Relaxed surfaces of Ge3Ni17Ag6 (P-1)

Miller indices refer to the conventional cell with roughly a = 5.0 Å, b = 5.0 Å, c = 15.3 Å, alpha = 93.1°, beta = 83.8°, gamma = 120.0°. A slab's termination, or an adsorbate's site, needn't be the most stable one. Unless it was free, the lattice is the bulk crystal's, which may come from another functional.

A (001) slab (6 Ag, 3 Ge and 17 Ni atoms, net moment 4.8 μB), relaxed in RPBE:
26
Lattice="5.0597 0 0 -2.5304 4.3814 0 0 0 27.6966" pbc="T T F"
Ag 0.873 4.363 7.143
Ag 0.873 1.44 7.366
Ag -1.657 2.9 7.364
Ni -0.4 2.16 9.69
Ni 2.149 2.16 9.69
Ni -1.655 4.339 9.691
Ni 0.874 4.345 9.725
Ge 0.875 1.425 11.722
Ni 3.405 1.42 11.762
Ni -0.387 3.617 11.762
Ni 2.136 3.617 11.762
Ni -0.389 0.693 13.848
Ni 2.14 0.693 13.848
Ge -1.655 2.884 13.848
Ni 0.875 2.884 13.848
Ni -0.386 2.151 15.935
Ni 2.137 2.151 15.935
Ni -1.654 4.348 15.935
Ge 0.876 4.343 15.975
Ni 0.876 1.423 17.972
Ni 3.406 1.429 18.006
Ni -0.399 3.607 18.006
Ni 2.151 3.607 18.006
Ag -1.653 2.867 20.333
Ag 0.877 4.328 20.33
Ag 0.878 1.404 20.553

A (001) slab with O added as an adsorbate (6 Ag, 3 Ge, 17 Ni and 1 O atoms, net moment 5.6 μB), relaxed in RPBE with the first 19 atoms held:
27
Lattice="2.5293 4.3814 0 -2.5304 4.3814 0 0 0 27.6966" pbc="T T F"
Ag 0.873 4.363 5.893
Ag -1.657 2.9 6.114
Ag -1.657 5.821 6.116
Ni -0.4 2.16 8.44
Ni -1.655 4.339 8.441
Ni -0.381 6.542 8.44
Ni 0.874 4.345 8.475
Ni -0.387 3.617 10.512
Ge -1.656 5.806 10.472
Ni 0.874 5.801 10.512
Ni -0.394 7.998 10.512
Ni -0.389 0.693 12.598
Ge -1.655 2.884 12.598
Ni 0.875 2.884 12.598
Ni -0.39 5.074 12.598
Ni -0.386 2.151 14.685
Ni -1.654 4.348 14.685
Ge 0.876 4.343 14.725
Ni -0.393 6.532 14.685
Ni 0.89 5.797 16.72
Ni -0.419 3.611 16.758
Ni -1.644 5.788 16.759
Ni -0.414 7.97 16.756
Ag 0.731 2.886 19.058
Ag -1.802 4.326 19.082
Ag 0.608 5.766 19.322
O -0.108 1.451 20.446

A (001) slab (6 Ag, 3 Ge and 17 Ni atoms, net moment 5.5 μB), relaxed in RPBE with the first 19 atoms held:
26
Lattice="2.5293 4.3814 0 -2.5304 4.3814 0 0 0 27.6966" pbc="T T F"
Ag 0.873 4.363 5.893
Ag -1.657 2.9 6.114
Ag -1.657 5.821 6.116
Ni -0.4 2.16 8.44
Ni -1.655 4.339 8.441
Ni -0.381 6.542 8.44
Ni 0.874 4.345 8.475
Ni -0.387 3.617 10.512
Ge -1.656 5.806 10.472
Ni 0.874 5.801 10.512
Ni -0.394 7.998 10.512
Ni -0.389 0.693 12.598
Ge -1.655 2.884 12.598
Ni 0.875 2.884 12.598
Ni -0.39 5.074 12.598
Ni -0.386 2.151 14.685
Ni -1.654 4.348 14.685
Ge 0.876 4.343 14.725
Ni -0.393 6.532 14.685
Ni 0.874 5.798 16.696
Ni -0.403 3.595 16.756
Ni -1.656 5.793 16.778
Ni -0.379 7.977 16.755
Ag 0.876 2.9 19.077
Ag -1.654 4.344 19.089
Ag 0.875 5.818 19.284

A (001) slab with O2H added as an adsorbate (6 Ag, 3 Ge, 1 H, 17 Ni and 2 O atoms, net moment 5.1 μB), relaxed in RPBE with the first 19 atoms held:
29
Lattice="2.5293 4.3814 0 -2.5304 4.3814 0 0 0 27.6966" pbc="T T F"
Ag 0.873 4.363 5.893
Ag -1.657 2.9 6.114
Ag -1.657 5.821 6.116
Ni -0.4 2.16 8.44
Ni -1.655 4.339 8.441
Ni -0.381 6.542 8.44
Ni 0.874 4.345 8.475
Ni -0.387 3.617 10.512
Ge -1.656 5.806 10.472
Ni 0.874 5.801 10.512
Ni -0.394 7.998 10.512
Ni -0.389 0.693 12.598
Ge -1.655 2.884 12.598
Ni 0.875 2.884 12.598
Ni -0.39 5.074 12.598
Ni -0.386 2.151 14.685
Ni -1.654 4.348 14.685
Ge 0.876 4.343 14.725
Ni -0.393 6.532 14.685
Ni -0.406 3.611 16.741
Ni -0.414 8.007 16.698
Ni -1.658 5.804 16.802
Ni 0.875 5.826 16.75
Ag -0.227 5.039 19.031
Ag -0.234 2.099 19.089
Ag -0.256 7.944 19.234
O -1.331 2.969 20.976
O -0.549 4.175 21.396
H -1.214 4.646 21.937
